Relaxed surfaces of Te3Bi4 (R-3m)

Miller indices refer to the conventional cell with roughly a = 4.5 Å, c = 42.3 Å. A slab's termination, or an adsorbate's site, needn't be the most stable one. Unless it was free, the lattice is the bulk crystal's, which may come from another functional.

A (1 1 -2 12) slab (24 Bi and 18 Te atoms), relaxed in r2SCAN+D4:
42
Lattice="7.7127 0 0 2.5709 16.8091 0 0 0 25.5574" pbc="T T F"
Bi 5.086 9.332 7.556
Bi 6.44 13.607 7.759
Te 5.037 2.011 7.98
Te 6.2 6.653 8.044
Te 7.56 10.751 8.088
Bi 8.75 15.232 8.734
Bi 7.469 3.263 8.967
Bi 8.83 7.947 9.196
Bi 2.545 12.702 9.461
Te 1.226 0.791 9.728
Te 2.51 5.145 10.014
Te 3.749 9.41 10.18
Bi 5.088 14.053 10.414
Bi 3.753 2.194 10.592
Bi 5.083 6.707 10.971
Bi 6.413 11.481 11.397
Te 7.707 16.334 11.601
Te 6.436 3.869 11.71
Te 7.712 8.169 11.881
Bi 8.975 12.904 12.212
Bi 7.6 0.968 12.705
Bi 1.398 5.519 12.853
Bi 2.594 10.392 13.346
Te 3.857 15.127 13.676
Te 2.562 2.617 13.847
Te 3.862 6.961 13.957
Bi 5.156 11.815 14.16
Bi 6.486 16.589 14.587
Bi 5.245 4.293 14.966
Bi 6.481 9.242 15.143
Te 7.82 13.886 15.377
Te 6.488 1.341 15.544
Te 7.772 5.695 15.829
Bi 9.024 10.593 16.096
Bi 2.739 15.349 16.361
Bi 1.529 3.224 16.591
Bi 2.819 8.064 16.823
Te 4.009 12.545 17.469
Te 5.369 16.643 17.514
Te 3.961 4.475 17.578
Bi 5.129 9.688 17.798
Bi 6.484 13.964 18.002

A (2 0 -2 11) slab (24 Bi and 18 Te atoms), relaxed in r2SCAN+D4 with the first 16 atoms held:
42
Lattice="4.4529 0 0 -2.2265 31.8255 0 0 0 24.831" pbc="T T F"
Bi 0 21.036 10.691
Te 2.226 23.943 10.685
Bi 0 26.035 11.082
Te 2.226 28.399 11.345
Bi 0 30.763 11.607
Te 0 1.029 12.004
Bi 2.226 3.936 11.998
Bi 0 5.98 12.419
Te 2.226 8.887 12.412
Bi 0 10.979 12.81
Te 2.226 13.343 13.072
Bi 0 15.707 13.335
Te 2.226 17.799 13.732
Bi 0 20.705 13.725
Bi 2.226 22.75 14.146
Te 0 25.656 14.14
Te -0.001 22.049 7.549
Bi 2.226 24.051 7.738
Te 0 26.588 8.115
Bi 2.226 28.902 8.227
Te 0.001 30.989 8.532
Bi 0.001 1.931 8.968
Bi 2.228 3.984 8.981
Te 0 7.077 9.099
Bi 2.228 9.024 9.272
Te 0 11.548 9.799
Bi 2.226 13.853 10
Te 0.001 15.967 10.25
Bi 2.225 18.959 10.587
Bi 2.227 27.909 14.458
Te 0.001 30.113 14.704
Bi -0.001 0.862 15.16
Te 2.226 2.794 15.358
Bi -0.001 5.97 15.448
Bi 2.226 8.019 15.45
Te -0.001 10.826 15.975
Bi 2.226 12.889 16.176
Te -0.001 15.229 16.413
Bi 2.228 17.674 16.745
Te 0.002 19.711 16.789
Bi 2.227 22.941 17.142
Bi 0.001 25.026 17.055

A (2 0 -2 11) slab (24 Bi and 18 Te atoms), relaxed in r2SCAN+D4 with the first 16 atoms held:
42
Lattice="4.4529 0 0 -2.2265 31.8255 0 0 0 24.831" pbc="T T F"
Bi 0 21.036 10.691
Te 2.226 23.943 10.685
Bi 0 26.035 11.082
Te 2.226 28.399 11.345
Bi 0 30.763 11.607
Te 0 1.029 12.004
Bi 2.226 3.936 11.998
Bi 0 5.98 12.419
Te 2.226 8.887 12.412
Bi 0 10.979 12.81
Te 2.226 13.343 13.072
Bi 0 15.707 13.335
Te 2.226 17.799 13.732
Bi 0 20.705 13.725
Bi 2.226 22.75 14.146
Te 0 25.656 14.14
Te 0 22.149 7.316
Bi 2.227 24.066 7.707
Te 0 26.636 8.132
Bi 2.227 28.913 8.254
Te 0 31.021 8.543
Bi 0 1.934 8.977
Bi 2.227 3.987 8.973
Te 0 7.056 9.157
Bi 2.227 9.025 9.316
Te 0 11.514 9.78
Bi 2.227 13.856 9.99
Te 0 15.951 10.234
Bi 2.227 18.958 10.655
Bi 2.226 27.889 14.478
Te 0 30.127 14.705
Bi 0 0.861 15.117
Te 2.226 2.81 15.317
Bi 2.226 8.02 15.45
Bi 0 5.974 15.456
Te -0.001 10.815 15.948
Bi 2.226 12.901 16.172
Te -0.001 15.207 16.395
Bi 2.225 17.692 16.796
Te -0.002 19.665 16.986
Bi -0.002 25 17.043
Bi 2.224 22.911 17.14

A (2 1 -3 10) slab (64 Bi and 48 Te atoms), relaxed in r2SCAN+D4:
112
Lattice="15.1548 0 0 -2.6168 23.417 0 0 0 25.4971" pbc="T T F"
Te 12.4 23.323 7.318
Te 10.835 4.631 7.489
Bi 12.91 2.407 7.623
Te 9.489 16.144 7.579
Bi 11.155 13.818 7.711
Bi 8.279 7.221 8.094
Bi 6.735 18.71 8.114
Te 2.781 11.212 8.218
Te 1.523 22.918 8.221
Bi 5.894 9.025 8.314
Bi 4.488 20.688 8.331
Bi 2.099 1.625 8.501
Te 10.761 8.933 8.558
Bi 0.826 13.446 8.61
Te -0.168 4.157 8.741
Te -1.574 15.808 8.712
Bi 12.548 6.528 8.829
Te 9.194 20.369 8.807
Bi 11.194 18.141 8.941
Bi 7.753 11.205 9.259
Te 2.732 15.539 9.37
Bi 6.405 22.783 9.374
Te 4.236 3.891 9.544
Bi 5.63 13.372 9.545
Bi 2.445 6.223 9.617
Bi 6.92 1.566 9.701
Bi 11.468 22.426 9.94
Bi 0.67 17.66 9.984
Bi 12.83 10.774 10.125
Te 12.071 1.331 10.237
Te -0.114 8.489 10.225
Te -1.441 20.171 10.171
Te 10.747 13.044 10.447
Bi 9.182 3.475 10.545
Bi 7.327 5.897 10.64
Bi 7.833 15.171 10.695
Bi 5.934 17.553 10.78
Te 3.036 19.746 10.84
Te 4.426 8.091 10.853
Bi 2.375 10.389 10.931
Bi 1.015 22.003 10.924
Te 1.24 0.922 11.291
Te -0.016 12.66 11.305
Bi 12.822 15.061 11.475
Bi 14.156 3.317 11.555
Te 12.069 5.593 11.663
Te 10.771 17.283 11.774
Bi 9.289 7.826 11.95
Bi 7.296 10.11 12.061
Bi 7.914 19.488 12.059
Te 4.491 12.412 12.177
Bi 5.928 21.782 12.188
Te 5.721 0.665 12.281
Bi 3.624 2.886 12.441
Te 1.288 5.244 12.591
Bi 2.36 14.597 12.585
Bi 14.103 7.565 12.913
Te 0.021 16.918 12.906
Bi 12.84 19.276 13.056
Te 10.742 21.497 13.216
Bi 10.535 0.38 13.309
Te 11.972 9.75 13.32
Bi 8.549 2.674 13.438
Bi 9.167 12.052 13.437
Bi 7.174 14.336 13.547
Te 5.693 4.879 13.723
Te 4.394 16.569 13.834
Bi 2.307 18.845 13.942
Bi 3.641 7.102 14.023
Te 1.324 9.502 14.192
Te 0.068 21.24 14.206
Bi 0.293 0.159 14.573
Bi -1.066 11.773 14.566
Te 12.037 14.071 14.644
Te 13.427 2.416 14.657
Bi 10.529 4.609 14.718
Bi 8.63 6.991 14.802
Bi 9.137 16.265 14.858
Bi 7.281 18.687 14.952
Te 5.716 9.118 15.05
Te 2.75 1.991 15.326
Te 1.422 13.673 15.272
Te 4.392 20.831 15.26
Bi 3.633 11.388 15.372
Bi 0.638 4.502 15.513
Bi 2.378 23.153 15.557
Bi 9.543 20.596 15.796
Bi -1.137 15.939 15.88
Bi 10.833 8.79 15.952
Te 12.227 18.271 15.953
Te 13.731 6.623 16.127
Bi 7.441 22.796 16.123
Bi 8.71 10.957 16.238
Bi 5.269 4.021 16.556
Te 7.269 1.793 16.69
Bi 3.916 15.635 16.668
Te 2.882 6.355 16.785
Te 1.477 18.005 16.756
Bi 0.482 8.716 16.887
Te 5.702 13.229 16.939
Bi -0.791 20.537 16.996
Bi 11.975 1.474 17.166
Bi 10.569 13.137 17.183
Te 13.682 10.95 17.279
Te 12.323 22.661 17.276
Bi 9.728 3.452 17.384
Bi 8.184 14.941 17.403
Bi 5.308 8.344 17.786
Te 6.974 6.018 17.918
Bi 3.553 19.755 17.874
Te 5.628 17.531 18.009
Te 1.446 22.256 18.18

A (10-10) slab (32 Bi and 24 Te atoms), relaxed in r2SCAN+D4 with the first 21 atoms held:
56
Lattice="4.4529 0 0 0 42.7677 0 0 0 27.3145" pbc="T T F"
Bi 0 2.001 12.372
Bi 0 7.95 12.372
Te 0 14.256 12.372
Bi 0 20.561 12.372
Bi 0 26.511 12.372
Te 0 32.211 12.372
Te 0 39.069 12.372
Te 2.226 3.699 13.657
Te 2.226 10.557 13.657
Bi 2.226 16.257 13.657
Bi 2.226 22.206 13.657
Te 2.226 28.512 13.657
Bi 2.226 34.817 13.657
Bi 2.226 40.766 13.657
Te 0 0 14.943
Bi 0 6.306 14.943
Bi 0 12.255 14.943
Te 0 17.955 14.943
Te 0 24.813 14.943
Bi 0 30.513 14.943
Bi 0 36.462 14.943
Te 0 24.765 7.282
Te 2.226 39.034 8.526
Te 2.226 14.185 8.569
Bi 2.226 26.208 8.553
Bi 2.226 20.027 8.702
Te 0 10.425 9.705
Bi 0 21.902 9.665
Bi 0 15.949 9.786
Bi 0 40.516 9.774
Te 0 28.448 10.011
Bi 0 34.203 10.118
Bi 2.226 12.121 10.703
Te 2.226 18.057 10.872
Bi 2.226 36.139 10.921
Bi 2.226 30.388 11.09
Te 2.226 24.733 11.173
Te 2.226 42.664 11.386
Bi 2.226 6.059 11.461
Bi 2.226 8.297 15.81
Te 2.226 14.33 15.964
Bi 2.226 26.617 16.196
Te 2.226 32.292 16.173
Bi 2.226 2.256 16.419
Bi 2.226 20.925 16.411
Te 2.226 38.825 16.628
Bi 0 22.857 17.233
Te 0 28.605 17.306
Bi 0 40.674 17.316
Te 0 3.864 17.498
Bi 0 16.522 17.525
Bi 0 34.995 17.621
Te 2.226 18.033 18.752
Bi 2.226 30.792 18.77
Bi 2.226 36.748 18.794
Te 0 32.244 20.057

A (10-10) slab (48 Bi and 36 Te atoms), relaxed in r2SCAN+D4 with the first 21 atoms held:
84
Lattice="4.4529 0 0 0 42.7677 0 0 0 32.4563" pbc="T T F"
Te 0 0 14.943
Bi 0 6.306 14.943
Bi 0 12.255 14.943
Te 0 17.955 14.943
Te 0 24.813 14.943
Bi 0 30.513 14.943
Bi 0 36.462 14.943
Bi 2.226 2.001 16.228
Bi 2.226 7.95 16.228
Te 2.226 14.256 16.228
Bi 2.226 20.561 16.228
Bi 2.226 26.511 16.228
Te 2.226 32.211 16.228
Te 2.226 39.069 16.228
Te 0 3.699 17.514
Te 0 10.557 17.514
Bi 0 16.257 17.514
Bi 0 22.206 17.514
Te 0 28.512 17.514
Bi 0 34.817 17.514
Bi 0 40.766 17.514
Te 0 24.501 7.298
Te 2.226 14.139 8.46
Bi 2.226 26.035 8.483
Te 2.226 38.92 8.527
Bi 2.226 19.924 8.747
Te 0 10.455 9.695
Bi 0 15.872 9.679
Bi 0 40.429 9.736
Bi 0 21.725 9.811
Te 0 28.384 9.756
Bi 0 34.23 10.013
Bi 2.226 12.104 10.726
Te 2.226 17.923 10.928
Bi 2.226 30.277 10.977
Bi 2.226 36.028 11.045
Te 2.226 24.685 11.147
Te 2.226 42.731 11.106
Bi 2.226 5.82 11.303
Bi 0 7.69 12.233
Te 0 14.375 12.245
Bi 0 26.53 12.234
Te 0 32.154 12.189
Bi 0 1.865 12.333
Te 0 39.013 12.367
Bi 0 20.334 12.519
Te 2.226 3.728 13.526
Bi 2.226 40.835 13.493
Bi 2.226 22.104 13.632
Te 2.226 28.55 13.55
Te 2.226 10.616 13.709
Bi 2.226 16.196 13.671
Bi 2.226 34.715 13.806
Bi 2.226 6.254 18.746
Bi 2.226 12.307 18.748
Bi 2.226 36.561 18.651
Te 2.226 17.994 18.793
Te 2.226 24.834 18.919
Te 2.226 42.735 18.898
Bi 2.226 30.448 18.958
Bi 0 7.925 19.958
Bi 0 26.683 20.123
Te 0 32.276 20.084
Bi 0 1.939 20.246
Bi 0 20.979 20.286
Te 0 39.099 20.253
Te 0 13.911 20.425
Bi 2.226 22.838 21.21
Te 2.226 10.297 21.301
Te 2.226 3.77 21.387
Bi 2.226 16.519 21.4
Te 2.226 28.576 21.365
Bi 2.226 35.236 21.408
Bi 2.226 40.939 21.474
Bi 0 37.033 22.443
Bi 0 11.842 22.547
Te 0 0.083 22.689
Bi 0 6.591 22.719
Te 0 17.968 22.667
Bi 0 30.874 22.721
Bi 2.226 8.383 23.765
Te 2.226 32.386 23.931
Bi 2.226 2.362 24.024
Te 0 3.859 25.262

A (1 2 -3 11) slab (32 Bi and 24 Te atoms), relaxed in r2SCAN+D4:
56
Lattice="11.7814 0 0 -4.2076 15.2248 0 0 0 25.7007" pbc="T T F"
Te 4.084 8.174 7.117
Bi 2.551 3.007 7.813
Te 1.553 11.647 8.088
Bi -3.402 14.334 8.083
Bi 6.361 9.468 8.264
Te -0.112 7.625 8.427
Te 3.331 0.265 8.825
Bi 4.736 4.791 8.908
Bi 10.146 2.439 9.026
Bi 3.863 13.229 9.117
Te -2.696 11.632 9.329
Bi 2.304 8.967 9.356
Te 7.511 7.232 9.789
Bi 0.757 4.016 10.04
Bi 5.905 2.297 10.262
Te 6.591 15.005 10.283
Bi 0.054 12.699 10.544
Bi -1.609 8.556 10.791
Te 5.01 10.686 10.751
Bi 8.45 3.651 11.22
Te 3.449 6.333 11.16
Te 2.583 14.145 11.515
Bi 1.709 1.68 11.724
Bi 7.784 12.274 11.948
Bi 5.783 7.984 12.248
Te 0.836 10.098 12.194
Te -0.941 6.144 12.539
Bi 4.224 3.126 12.646
Bi 9.241 1.354 13.055
Te -1.584 13.56 13.162
Te 8.421 9.607 13.507
Bi 3.474 11.721 13.453
Bi 1.472 7.431 13.753
Bi -0.026 2.8 13.977
Te 6.674 5.559 14.186
Bi 5.015 0.829 14.481
Te 5.807 13.371 14.54
Te 4.246 9.018 14.949
Bi -0.915 11.149 14.91
Bi 9.203 7.006 15.157
Bi 7.56 2.183 15.439
Te 2.666 4.7 15.418
Bi 0.926 0.464 15.66
Te 1.745 12.473 15.912
Bi 6.953 10.737 16.345
Te 0.172 8.073 16.371
Bi 5.394 6.476 16.584
Bi 3.319 2.041 16.674
Bi 4.521 14.914 16.792
Te 10.133 4.215 16.876
Te -2.413 12.08 17.274
Bi 2.896 10.236 17.436
Bi 0.878 5.37 17.618
Te 7.704 8.058 17.613
Bi 10.913 1.473 17.888
Te 5.173 11.531 18.583

A (1 0 -1 10) slab (16 Bi and 12 Te atoms), relaxed in r2SCAN+D4 with the first 10 atoms held:
28
Lattice="4.4529 0 0 0 19.1956 0 0 0 25.1251" pbc="T T F"
Te 2.226 5.587 11.032
Bi 0 3.465 11.214
Te 2.226 1.118 11.599
Bi 0 17.967 11.985
Te 2.226 15.845 12.167
Bi 0 13.049 12.958
Bi 2.226 10.966 13.105
Te 0 8.17 13.896
Bi 2.226 6.048 14.078
Te 0 3.701 14.463
Bi 0 7.731 7.493
Bi 2.226 5.714 7.964
Te 0 2.855 8.239
Bi 2.226 0.723 8.6
Te 0 17.671 8.91
Bi 2.226 15.169 9.101
Te 0 13.241 9.29
Bi 2.226 10.568 10.098
Bi 0 8.53 10.395
Bi 2.226 1.265 14.965
Te 0 18.409 15.157
Bi 2.226 15.708 15.365
Bi 0 13.728 15.895
Te 2.226 10.843 16.746
Bi 0 8.868 16.794
Te 2.226 6.291 17.106
Bi 0 4.033 17.541
Te 2.226 1.899 17.837

A (1 0 -1 10) slab (16 Bi and 12 Te atoms), relaxed in r2SCAN+D4 with the first 10 atoms held:
28
Lattice="4.4529 0 0 0 19.1956 0 0 0 25.1251" pbc="T T F"
Te 2.226 5.587 11.032
Bi 0 3.465 11.214
Te 2.226 1.118 11.599
Bi 0 17.967 11.985
Te 2.226 15.845 12.167
Bi 0 13.049 12.958
Bi 2.226 10.966 13.105
Te 0 8.17 13.896
Bi 2.226 6.048 14.078
Te 0 3.701 14.463
Bi 0 7.723 7.486
Bi 2.226 5.708 7.947
Te 0 2.827 8.218
Bi 2.226 0.724 8.569
Te 0 17.648 8.914
Bi 2.226 15.171 9.14
Te 0 13.234 9.374
Bi 2.226 10.533 10.1
Bi 0 8.496 10.401
Bi 2.226 1.288 14.947
Te 0 18.428 15.151
Bi 2.226 15.71 15.356
Bi 0 13.734 15.902
Te 2.226 10.828 16.742
Bi 0 8.853 16.8
Te 2.226 6.29 17.114
Bi 0 4.028 17.557
Te 2.226 1.907 17.837
